Relaxed structures: amorphous SiO2/HfO2 with an oxide layer of 75% Dy and 25% Mo

Each slab has the added oxide between SiO2 below and HfO2 above. Learned potentials melted, quenched and relaxed it. DFT then relaxed only its middle, for up to 12 steps.

A slab (Dy6Hf24Mo2O111Si24), relaxed in r2SCAN:
167
Lattice="10.5 0 0 0 10.5 0 0 0 30" pbc="T T F"
O 9.397 2.346 5.408
O 0.727 4.237 5.442
O 8.346 4.826 5.415
Si 9.644 3.925 5.81
O 1.41 1.772 5.878
O 10.32 10.194 5.899
O 6.551 6.678 6.022
O 3.377 3.662 6.085
Si 10.37 1.303 6.194
Si 1.814 3.294 6.288
O 2.364 9.515 6.403
Si 7.235 5.285 6.532
O 4.699 8.564 6.627
O 6.019 4.172 6.677
O 4.219 6.012 6.947
Si 0.819 9.331 6.854
Si 5.361 7.169 7.014
Si 4.443 4.417 7.069
O 0.429 7.787 7.182
O 9.6 4.135 7.397
Si 3.451 9.07 7.531
O 9.992 1.498 7.776
O 1.483 3.366 7.886
O 7.773 5.666 8.041
O 2.749 7.837 8.369
O 0.869 9.965 8.354
Si 0.24 4.218 8.516
Si 1.226 7.245 8.531
O 5.928 7.349 8.542
O 4.053 10.207 8.534
O 4.112 3.984 8.594
O 0.948 5.666 8.627
Si 10.428 0.563 9.029
Si 7.2 6.646 9.229
O 8.085 7.957 9.63
O 6.452 10.245 9.611
O 9.079 10.393 9.627
O 10.424 3.529 9.89
O 0.617 7.745 9.968
Si 4.86 10.246 9.958
Si 7.827 9.514 10.108
O 0.768 1.241 10.233
Si 3.876 4.178 10.155
O 2.463 3.502 10.454
O 6.756 5.808 10.547
O 4.181 1.009 10.739
O 3.674 5.708 10.741
Si 1.088 2.71 10.898
O 5.26 3.666 10.881
O 4.734 9.005 11.046
O 9.58 5.802 11.168
Si 0.118 7.037 11.331
O 8.041 3.703 11.387
Si 6.586 4.447 11.433
O 7.739 9.456 11.727
Si 9.367 4.419 12.021
O 0.21 3.472 12.132
Si 2.978 6.106 12.138
O 1.396 6.348 12.059
Si 3.392 1.136 12.178
O 2.045 2.034 12.273
O 9.958 8.146 12.298
Si 4.104 8.959 12.539
O 2.955 10.104 12.579
O 3.609 7.441 12.804
Si 8.489 8.58 12.857
O 6.328 4.574 13.044
O 4.442 1.792 13.212
O 3.201 5.008 13.337
O 7.636 7.381 13.447
O 9.255 4.716 13.621
O 10.475 1.498 13.885
O 4.991 9.275 13.868
Dy 1.22 3.457 14.118
O 8.767 9.653 14.08
Hf 5.05 3.357 14.21
Dy 7.724 5.771 14.73
Mo 9.792 0.352 14.975
O 3.278 3.545 15.299
O 5.432 5.266 15.286
Hf 3.517 5.896 15.29
Si 4.518 9.205 15.426
O 1.441 5.613 15.561
O 9.726 7.199 15.613
O 6.018 2.612 15.694
O 3.722 7.81 15.721
O 0.583 10.016 15.832
O 8.73 1.224 16.062
O 3.741 10.469 16.083
O 0.812 2.785 16.152
O 5.871 9.13 16.346
O 9.288 4.863 16.622
Mo 0.056 6.207 16.744
Hf 2.432 3.415 17.206
Dy 5.684 0.842 17.333
O 3.698 5.292 17.265
Dy 5.78 4.174 17.36
O 6.87 6.284 17.426
Dy 9.537 2.725 17.598
Dy 1.964 10.359 17.567
O 1.316 7.261 17.899
O 4.428 2.599 17.957
Hf 5.919 7.939 18.03
O 1.122 4.749 18.077
O 7.215 2.299 18.157
O 10.374 0.814 18.33
O 2.149 1.85 18.311
O 9.506 6.886 18.32
O 6.735 9.752 18.637
Hf 2.621 5.893 18.955
O 4.114 7.586 19.014
O 3.87 10.484 18.953
Hf 8.036 5.785 19.249
O 8.891 3.943 19.414
O 6.378 4.564 19.564
O 3.131 4.123 19.661
O 1.447 9.371 19.703
O 6.883 7.489 19.757
Hf 3.564 2.188 19.875
Hf 0.101 7.693 19.905
Hf 7.261 2.803 20.096
Hf 0.064 0.449 20.183
Hf 3.578 9.064 20.315
O 9.35 9.262 20.269
Hf 7.244 9.347 20.517
O 5.486 1.785 20.57
O 1.852 6.804 20.61
O 1.913 1.273 20.744
O 8.73 1.314 20.67
O 9.131 6.537 20.753
O 5.344 9.471 20.994
O 0.17 2.764 22.312
O 3.676 2.76 22.31
O 7.176 2.762 22.311
O 0.168 8.015 22.324
O 3.675 8.012 22.322
O 7.176 8.014 22.323
O 0.177 0.235 22.51
O 3.677 0.233 22.507
O 7.178 0.234 22.51
O 0.178 5.489 22.517
O 3.678 5.486 22.513
O 7.179 5.487 22.515
Hf 1.927 1.349 22.793
Hf 5.429 1.348 22.793
Hf 8.927 1.352 22.796
Hf 1.927 6.601 22.807
Hf 5.429 6.6 22.807
Hf 8.927 6.604 22.81
Hf 0.178 4.012 23.899
Hf 3.678 4.011 23.896
Hf 7.179 4.011 23.898
Hf 0.176 9.268 23.906
Hf 3.677 9.267 23.902
Hf 7.177 9.266 23.905
O 1.926 2.719 24.264
O 5.427 2.717 24.265
O 8.926 2.719 24.27
O 1.931 5.159 24.33
O 5.428 5.158 24.329
O 8.929 5.16 24.331
O 1.924 7.972 24.277
O 5.426 7.971 24.279
O 8.925 7.972 24.285
O 1.928 10.414 24.324
O 5.426 10.414 24.325
O 8.928 10.415 24.327

A slab (Dy6Hf24Mo2O111Si24), relaxed in r2SCAN:
167
Lattice="10.5 0 0 0 10.5 0 0 0 30" pbc="T T F"
O 6.332 1.3 5.442
O 9.19 0.723 5.462
O 3.861 0.31 5.605
O 1.359 10.039 5.688
O 3.289 8.157 5.869
O 3.444 5.372 6.021
Si 7.74 1.018 6.216
Si 10.483 0.13 6.333
Si 4.929 1.329 6.295
Si 2.856 9.693 6.251
O 4.402 2.863 6.375
Si 3.821 6.833 6.648
O 5.456 6.79 6.665
O 7.414 4.981 6.935
O 1.947 3.514 7.021
Si 3.469 4.04 6.971
O 8.003 7.577 7.031
O 7.447 10.14 6.998
O 0.426 1.409 7.204
O 7.867 2.301 7.203
O 9.841 3.925 7.169
O 9.927 9.384 7.207
Si 6.879 6.454 7.359
Si 0.567 2.962 7.595
Si 8.284 3.799 7.63
Si 8.409 9.022 7.636
O 5.157 0.792 7.829
O 3.045 9.826 7.881
O 3.082 6.84 8.126
O 3.98 4.497 8.476
O 5.314 8.679 8.649
Si 4.472 10.071 8.655
O 6.716 6.516 8.979
O 0.556 2.949 9.213
O 8.104 3.951 9.222
O 8.279 9.181 9.228
Si 3.364 5.776 9.338
Si 5.691 7.505 9.762
O 4.421 6.615 10.242
O 4.235 10.246 10.212
O 1.925 0.92 10.314
O 9.837 1.001 10.306
O 2.095 5.387 10.308
Si 0.697 1.96 10.43
Si 9.132 10.033 10.405
O 6.137 2.255 10.539
Si 7.305 3.454 10.594
O 10.349 9.095 11.02
Si 3.175 0.416 11.187
O 6.291 8.068 11.151
O 3.779 3.88 11.284
O 6.258 4.407 11.408
O 1.2 3.066 11.55
O 7.951 10.12 11.519
Si 5.13 3.051 11.648
Si 2.257 4.335 11.586
O 8.441 2.988 11.678
O 4.032 1.574 11.944
Si 7.331 8.754 12.15
O 8.647 7.794 12.417
O 2.698 9.992 12.419
Si 10.073 8.587 12.532
O 2.258 5.031 13.078
Si 8.801 3.312 13.221
O 5.37 2.903 13.337
O 9.976 4.375 13.255
O 0.643 7.637 13.294
O 9.877 9.88 13.541
O 6.67 9.123 13.55
O 1.255 1.788 13.844
Dy 2.707 8.383 13.942
Dy 3.439 1.123 14.011
O 9.073 1.971 14.128
O 7.607 4.135 14.071
Si 6.023 3.957 14.419
Dy 10.019 6.024 14.434
O 4.405 9.713 14.536
Mo 0.218 0.64 14.626
O 5.045 5.189 14.731
O 8.099 7.172 14.804
Si 5.972 9.569 14.922
Hf 2.79 4.889 15.045
O 1.631 10.011 15.026
O 3.233 2.881 15.266
O 3.231 6.898 15.472
O 6.619 0.345 15.665
O 0.905 4.946 15.822
O 6.144 3.102 15.853
O 6.069 8.409 16.097
O 10.204 1.053 16.256
Dy 8.107 2.024 16.309
Mo 8.007 7.475 16.516
O 8.77 9.191 16.732
Hf 4.46 2.603 16.816
O 9.51 6.484 16.788
Hf 4.756 6.539 16.937
O 4.131 0.67 17.013
O 3.67 4.7 16.957
O 6.765 6.233 17.053
O 8.892 3.596 17.729
Hf 10.497 4.889 17.785
Dy 6.136 10.041 17.892
O 4.375 8.18 18.149
O 7.17 1.513 18.248
O 1.653 6.008 18.348
O 0.889 8.604 18.471
Dy 2.852 9.791 18.463
O 1.209 3.414 18.554
O 7.788 8.187 18.628
O 4.297 2.995 18.713
Hf 9.629 9.369 18.72
O 4.672 5.8 18.891
Hf 2.965 4.587 19.103
O 10.113 0.662 19.254
O 9.877 5.989 19.485
Hf 7.822 3.14 19.573
O 4.87 10.46 19.554
O 7.373 5.06 19.709
O 2.421 0.868 19.776
Hf 1.053 7.098 20.018
Hf 0.831 2.066 20.065
Hf 4.347 1.713 20.247
Hf 7.976 6.842 20.166
Hf 4.346 7.298 20.156
O 9.673 8.329 20.53
O 2.688 8.488 20.464
O 6.107 2.785 20.625
O 9.585 3.095 20.576
O 2.71 5.94 20.582
O 6.186 7.899 20.64
O 2.678 3.184 20.672
O 0.902 1.848 22.264
O 4.399 1.848 22.266
O 7.901 1.848 22.265
O 0.903 7.099 22.268
O 4.4 7.098 22.269
O 7.898 7.1 22.269
O 0.899 4.37 22.457
O 4.4 4.37 22.462
O 7.901 4.37 22.46
O 0.9 9.619 22.459
O 4.403 9.622 22.458
O 7.899 9.62 22.463
Hf 2.649 3.252 22.75
Hf 6.15 3.253 22.75
Hf 9.65 3.252 22.749
Hf 2.651 8.502 22.753
Hf 6.149 8.501 22.755
Hf 9.65 8.502 22.754
Hf 0.901 0.587 23.846
Hf 4.402 0.587 23.847
Hf 7.901 0.585 23.848
Hf 0.901 5.835 23.847
Hf 7.9 5.836 23.848
Hf 4.399 5.836 23.851
O 2.649 1.876 24.222
O 6.151 1.87 24.217
O 9.65 1.872 24.218
O 2.65 7.126 24.225
O 6.147 7.121 24.225
O 9.65 7.123 24.223
O 2.647 4.684 24.276
O 6.151 4.681 24.279
O 9.651 4.683 24.277
O 2.651 9.936 24.275
O 6.149 9.93 24.284
O 9.651 9.932 24.28

A slab (Dy6Hf24Mo2O111Si24), relaxed in r2SCAN:
167
Lattice="10.5 0 0 0 10.5 0 0 0 30" pbc="T T F"
O 3.067 4.83 5.391
O 5.625 4.54 5.511
O 4.667 7.1 5.459
O 2.52 8.545 5.586
O 5.421 1.825 5.771
O 1.335 2.779 5.8
O 0.708 10.421 5.843
Si 4.436 5.567 5.905
O 0.04 7.7 5.92
O 4.965 9.688 5.903
O 9.241 5.176 6.031
Si 4.02 8.399 6.195
O 3.071 0.876 6.292
O 7.597 3.036 6.27
Si 1.106 8.886 6.303
Si 1.522 1.25 6.406
Si 5.995 3.208 6.375
Si 2.011 4.146 6.433
Si 4.64 0.647 6.537
Si 10.241 6.297 6.698
O 1.077 5.396 6.886
Si 8.636 4.002 7
O 4.352 5.691 7.525
O 9.753 3.099 7.741
O 2.792 3.655 7.786
O 3.855 8.33 7.825
O 5.402 3.393 7.9
O 1.316 8.785 7.93
O 1.115 1.322 7.951
O 5.012 0.699 8.121
O 9.558 6.74 8.118
O 7.817 4.798 8.157
Si 4.153 4.334 8.384
Si 10.461 2.067 8.759
Si 2.661 8.774 8.847
Si 8.626 5.834 9.086
O 2.916 10.263 9.415
Si 4.42 0.36 9.564
O 9.524 1.09 9.622
O 0.707 3.057 9.812
O 4.16 4.388 9.984
O 7.706 6.848 10.011
O 2.634 7.724 10.066
O 9.46 5.006 10.215
O 4.445 1.764 10.327
O 1.533 5.45 10.286
O 5.264 9.738 10.341
Si 0.383 4.389 10.648
Si 4.169 3.158 11.041
Si 2.197 6.64 11.16
Si 9.466 1.146 11.267
Si 7.331 7.078 11.576
O 0.533 1.26 11.835
O 8.615 2.382 11.783
O 8.885 10.241 11.773
O 2.788 2.941 11.852
O 5.87 7.79 11.907
Si 5.036 9.244 11.889
O 5.209 3.412 12.232
O 0.492 3.926 12.238
O 3.239 6.021 12.284
O 1.125 7.093 12.301
O 7.215 5.686 12.397
O 3.515 9.207 12.369
Si 1.327 2.519 12.49
O 8.304 7.944 12.601
O 5.827 10.369 12.749
Dy 7.247 3.497 12.938
Si 9.013 9.358 13.133
O 10.488 9.339 13.704
Dy 2.074 10.019 13.82
O 1.833 1.989 13.917
Mo 2.06 6.303 13.85
Dy 4.055 2.752 14.079
O 6.33 1.848 14.236
Dy 6.57 6.806 14.3
O 7.999 10.02 14.306
O 0.384 6.15 14.56
O 2.671 7.692 14.62
Mo 6.224 10.497 14.628
O 3.997 0.649 14.681
O 2.897 4.879 14.723
O 5.634 8.758 14.742
O 6.522 4.602 14.784
O 8.353 6.957 15.286
Si 9.786 6.48 15.771
O 2.155 9.914 16.063
O 4.795 3.175 16.153
Si 6.172 4.083 16.292
O 5.803 0.257 16.427
O 9.709 5.032 16.475
Hf 3.779 0.569 16.706
O 10.412 7.662 16.695
O 5.46 5.421 17.006
O 7.396 3.387 17.069
Dy 3.299 4.587 17.078
O 2.778 2.18 17.343
Hf 1.424 8.676 17.462
O 2.575 6.949 17.703
Hf 9.211 3.823 17.953
O 0.239 2.591 18.254
O 3.183 10.003 18.4
O 0.621 10.198 18.719
O 7.803 5.329 18.93
Hf 1.758 1.465 19
O 10.496 5.223 18.97
Dy 5.847 6.539 18.955
O 3.797 4.896 19.222
O 7.497 8.055 19.198
O 0.618 7.708 19.309
Hf 9.223 6.824 19.533
Hf 2.612 6.849 19.75
O 4.394 7.936 19.741
O 3.819 1.569 19.784
O 9.017 3.21 20.1
O 1.861 2.966 20.43
Hf 3.83 9.867 20.402
O 5.868 2.965 20.634
Hf 3.953 3.387 20.616
Hf 0.288 4.142 20.61
Hf 0.461 9.371 20.618
Hf 7.345 4.209 20.673
Hf 7.635 9.513 20.662
O 2.294 8.459 20.911
O 5.764 10.32 20.947
O 9.146 0.235 20.977
O 1.956 0.367 20.981
O 5.924 5.692 20.994
O 9.245 8.22 20.989
O 1.922 5.545 21.088
O 9.161 5.59 21.141
O 0.409 4.347 22.705
O 3.906 4.345 22.706
O 7.406 4.346 22.704
O 0.408 9.597 22.703
O 3.906 9.595 22.704
O 7.408 9.596 22.702
O 0.409 1.624 22.898
O 3.908 1.623 22.899
O 7.407 1.622 22.897
O 0.409 6.873 22.898
O 3.908 6.871 22.901
O 7.409 6.872 22.897
Hf 2.158 0.51 23.188
Hf 5.657 0.51 23.187
Hf 9.158 0.51 23.186
Hf 2.157 5.759 23.19
Hf 5.658 5.759 23.189
Hf 9.159 5.759 23.189
Hf 0.409 3.095 24.287
Hf 3.908 3.094 24.289
Hf 7.408 3.095 24.288
Hf 0.408 8.346 24.288
Hf 3.909 8.345 24.289
Hf 7.409 8.345 24.285
O 2.159 1.948 24.712
O 5.658 1.949 24.712
O 9.157 1.948 24.711
O 2.155 4.39 24.665
O 5.658 4.391 24.664
O 9.158 4.388 24.661
O 2.158 7.198 24.714
O 5.66 7.2 24.711
O 9.158 7.198 24.713
O 2.156 9.64 24.662
O 5.659 9.64 24.661
O 9.156 9.639 24.659

A slab (Dy6Hf24Mo2O111Si24), relaxed in r2SCAN:
167
Lattice="10.5 0 0 0 10.5 0 0 0 30" pbc="T T F"
O 4.816 9.271 5.426
O 5.303 1.534 5.552
O 2.946 6.941 5.649
O 7.318 10.379 5.637
O 1.127 8.597 5.74
O 5.71 4.229 5.853
Si 5.718 0.02 6
O 1.994 0.681 6.069
O 5.503 6.865 6.134
Si 4.252 7.87 6.142
O 0.053 6.23 6.216
Si 1.434 7.113 6.335
O 9.991 10.393 6.343
Si 5.011 2.874 6.434
O 3.381 3.003 6.4
O 7.854 5.862 6.352
O 0.699 2.908 6.51
Si 8.499 0.38 6.649
O 8.59 2.023 6.627
Si 6.28 5.552 6.64
Si 1.025 9.971 6.568
Si 2.096 2.129 6.825
Si 9.253 5.872 7.184
Si 9.8 2.844 7.357
O 5.594 0.103 7.623
O 3.852 8.416 7.609
O 9.397 4.352 7.723
O 5.571 2.79 7.979
O 1.685 7.072 7.954
O 1.512 9.627 8.099
O 8.112 10.235 8.092
O 6.005 5.307 8.241
O 2.183 1.842 8.43
O 9.069 6.907 8.448
Si 2.499 8.381 8.49
O 10.091 1.973 8.693
Si 6.66 10.375 8.805
Si 5.738 3.947 9.118
O 6.311 8.786 9.177
Si 0.98 1.931 9.537
O 4.422 3.976 10.019
Si 9.087 7.345 10.005
O 7.045 3.833 10.066
O 2.899 8.501 10.066
O 6.529 0.713 10.203
O 9.749 8.814 10.181
O 1.23 3.361 10.262
Si 6.079 7.8 10.432
O 0.729 0.679 10.549
O 5.114 6.453 10.456
O 9.954 6.17 10.718
O 7.605 7.291 10.739
Si 4.479 5.154 11.163
Si 10.14 10.065 11.17
O 8.763 0.412 11.457
O 5.224 8.688 11.47
Si 3.605 8.942 11.506
Si 7.248 0.783 11.721
Si 1.879 3.88 11.668
Si 7.081 3.906 11.684
O 2.955 5.151 11.653
O 3.425 0.008 11.883
Si 9.826 5.415 12.127
O 6.972 2.365 12.173
O 5.639 4.549 12.202
O 8.414 4.595 12.222
O 2.627 2.609 12.271
O 0.591 4.492 12.46
O 0.277 9.625 12.534
Dy 4.588 1.731 12.699
O 2.989 8.039 12.715
O 6.412 0.144 12.949
O 9.79 6.588 13.242
Dy 1.681 0.554 13.324
O 0.533 2.265 14.141
O 7.428 7.949 14.329
Si 3.135 8.285 14.337
O 3.632 1.369 14.443
O 4.719 8.572 14.636
Mo 8.854 7.029 14.754
O 2.133 9.49 14.79
O 2.998 3.861 15.1
Hf 6.428 9.773 15.057
Mo 1.381 3.196 15.421
O 2.788 7.114 15.407
O 8.296 5.519 15.474
O 8.221 10.417 15.472
O 5.753 3.286 15.803
O 9.899 7.924 15.758
O 5.417 0.567 16.169
Hf 4.135 2.175 16.273
O 8.684 2.645 16.29
O 0.532 4.484 16.256
O 1.889 2.016 16.625
Hf 7.346 4.027 16.59
Dy 4.758 7.196 16.552
Dy 1.465 8.607 16.857
O 6.28 8.747 16.906
Hf 8.858 0.866 17.054
O 6.292 5.742 17.399
O 10.433 10.04 17.516
O 3.598 8.759 17.714
O 0.75 6.87 17.889
O 3.861 3.585 17.96
O 3.85 1.051 18.071
Dy 1.837 4.973 18.132
Hf 5.252 10.097 18.148
O 7.206 0.638 18.264
O 3.722 6.224 18.334
O 10.223 1.77 18.499
O 7.088 3.532 18.545
Hf 5.274 4.796 18.886
O 10.394 4.706 19.219
O 1.562 8.789 19.545
Hf 0.103 10.272 19.506
Hf 3.55 2.169 19.738
Hf 3.391 7.718 19.709
O 5.224 8.696 19.65
O 9.291 8.686 19.653
Hf 6.95 1.961 19.847
O 2.054 3.481 19.799
Hf 0.005 6.939 19.753
Dy 7.222 7.689 19.826
Hf 0.169 2.939 19.983
O 5.34 0.772 20.193
O 5.226 3.255 20.19
O 1.679 0.973 20.304
O 5.412 6.169 20.317
O 1.906 6.271 20.314
O 8.832 1.092 20.392
O 8.701 6.209 20.359
O 3.56 2.174 21.947
O 7.056 2.171 21.948
O 0.06 2.17 21.953
O 0.057 7.42 21.957
O 3.562 7.424 21.954
O 7.058 7.42 21.957
O 0.061 4.893 22.148
O 3.555 4.897 22.149
O 7.056 4.896 22.148
O 0.057 10.144 22.144
O 7.058 10.143 22.147
O 3.556 10.149 22.152
Hf 1.806 0.76 22.433
Hf 5.309 0.758 22.435
Hf 8.807 0.759 22.434
Hf 1.807 6.009 22.441
Hf 5.306 6.011 22.442
Hf 8.809 6.01 22.439
Hf 0.058 3.424 23.535
Hf 3.557 3.421 23.534
Hf 7.056 3.423 23.532
Hf 0.058 8.676 23.536
Hf 3.557 8.674 23.538
Hf 7.058 8.672 23.539
O 1.815 2.128 23.907
O 5.309 2.128 23.906
O 8.8 2.131 23.904
O 1.814 7.381 23.91
O 5.308 7.377 23.916
O 8.809 7.38 23.912
O 1.805 4.568 23.967
O 5.303 4.568 23.962
O 8.809 4.57 23.959
O 1.803 9.821 23.961
O 5.309 9.818 23.96
O 8.808 9.822 23.96

A slab (Dy6Hf24Mo2O111Si24), relaxed in r2SCAN:
167
Lattice="10.5 0 0 0 10.5 0 0 0 30" pbc="T T F"
O 3.835 1.949 5.468
O 5.42 7.312 5.466
O 4.566 9.791 5.55
O 7.179 9.641 5.628
O 4.214 4.76 5.714
O 2.009 0.063 5.901
O 2.869 7.014 6.005
O 0.617 8.298 5.958
Si 5.799 8.831 6.032
O 9.753 10.49 5.959
Si 3.579 0.453 6.11
O 0.619 5.64 6.093
Si 4.319 6.324 6.21
O 7.817 1.751 6.317
Si 3.627 3.347 6.313
Si 8.202 0.136 6.44
O 2.006 3.444 6.491
Si 0.658 9.84 6.455
O 9.778 3.491 6.601
Si 1.352 7.005 6.554
Si 0.667 4.243 6.924
Si 8.435 2.931 7.301
O 5.976 8.555 7.625
O 3.978 0.544 7.689
O 4.425 3.103 7.709
O 7.401 4.099 7.824
O 4.625 6.351 7.812
O 8.092 10.269 8.034
O 0.725 9.852 8.065
O 1.272 7.04 8.187
Si 4.677 1.736 8.547
O 0.771 4.534 8.522
Si 5.634 7.336 8.638
O 8.822 2.155 8.668
O 6.238 1.427 8.871
Si 7.788 0.97 9.082
O 6.863 6.361 9.088
Si 0.687 5.99 9.25
Si 7.252 4.809 9.292
Si 1.345 10.041 9.546
O 1.432 1.148 9.812
O 9.839 6.761 9.882
O 2.835 9.414 9.883
O 3.942 1.759 10.01
O 4.91 7.84 9.988
O 8.579 4.528 10.238
O 6.282 4.106 10.438
O 1.571 6.467 10.529
O 0.382 9.145 10.498
O 8.13 0.44 10.557
Si 2.541 1.829 10.836
Si 0.336 7.581 10.912
Si 3.824 8.623 10.884
O 2.421 3.373 11.366
Si 7.593 4.052 11.496
O 4.816 9.695 11.744
Si 8.513 1.084 12
O 7.885 2.553 12.043
O 3.117 7.762 12.045
O 2.266 0.923 12.185
O 10.067 1.009 12.327
O 0.432 7.57 12.518
O 7.581 5.048 12.716
Si 2.233 3.878 12.932
O 7.598 0.088 13.006
O 1.782 5.434 12.995
Si 1.948 7.06 12.998
Mo 6.037 9.592 13.109
Si 0.964 1.211 13.209
O 6.5 7.96 13.285
O 1.138 2.819 13.518
O 3.572 3.859 13.831
O 0.958 0.217 14.438
O 2.235 7.554 14.473
Dy 7.12 5.787 14.626
O 5.283 10.055 14.588
O 9.246 2.142 14.857
O 5.054 5.698 15.181
Si 4.208 4.258 15.302
O 5.302 3.144 15.594
O 0.187 4.501 15.586
O 7.4 7.533 15.92
Dy 1.915 9.432 15.94
Mo 9.415 3.37 16.026
Dy 8.78 9.171 15.973
O 0.117 8.093 16.128
O 7.939 4.405 16.163
Dy 1.404 6.288 16.173
O 3.047 4.51 16.433
O 7.584 0.475 16.496
Dy 5.317 1.22 16.465
O 3.286 0.448 16.715
Dy 5.25 7.172 16.917
O 3.082 7.724 16.884
O 9.509 2.791 17.751
O 8.899 9.343 18.216
O 4.161 2.455 18.274
O 6.26 8.522 18.287
O 1.295 9.638 18.28
O 7.008 2.608 18.442
O 1.522 5.927 18.399
O 6.7 5.868 18.367
O 9.275 5.951 18.395
O 5.781 0.479 18.452
Hf 7.821 0.702 18.472
O 1.63 2.484 18.487
O 4.111 5.976 18.479
Hf 2.962 4.128 18.638
Hf 2.885 0.743 18.718
Hf 8.046 4.299 18.752
Hf 8.026 7.556 18.82
O 3.734 9.401 18.86
Hf 2.881 7.631 18.971
O 9.552 0.867 19.704
Hf 5.487 2.278 19.926
Hf 0.103 9.562 19.87
Hf 0.317 2.46 19.994
Hf 0.189 5.941 19.964
Hf 5.395 9.483 19.978
O 4.367 4.095 20.138
O 9.583 4.103 20.089
Hf 5.451 5.868 20.07
O 9.593 7.757 20.135
O 1.505 0.669 20.423
O 4.203 0.805 20.374
O 1.642 4.242 20.379
O 6.917 4.271 20.437
O 4.359 7.592 20.377
O 1.519 7.686 20.429
O 6.942 0.591 20.471
O 6.935 7.565 20.495
O 0.471 2.42 22.105
O 5.717 2.436 22.103
O 0.475 5.923 22.106
O 5.72 5.926 22.104
O 0.468 9.429 22.099
O 5.718 9.424 22.096
O 2.995 2.43 22.303
O 8.245 2.429 22.298
O 2.998 5.927 22.299
O 8.25 5.924 22.293
O 2.995 9.428 22.291
O 8.242 9.425 22.302
Hf 1.88 0.677 22.585
Hf 7.133 0.678 22.585
Hf 1.882 4.178 22.59
Hf 7.129 4.178 22.588
Hf 1.883 7.678 22.583
Hf 7.131 7.673 22.584
Hf 4.466 2.429 23.689
Hf 9.716 2.425 23.687
Hf 4.468 5.928 23.689
Hf 9.716 5.924 23.686
Hf 4.466 9.427 23.679
Hf 9.719 9.425 23.684
O 0.509 0.673 24.058
O 3.319 0.676 24.11
O 5.759 0.679 24.051
O 8.569 0.678 24.112
O 0.509 4.173 24.06
O 3.319 4.181 24.12
O 5.76 4.181 24.063
O 8.568 4.178 24.114
O 0.51 7.68 24.053
O 3.319 7.681 24.11
O 5.76 7.678 24.056
O 8.569 7.671 24.112
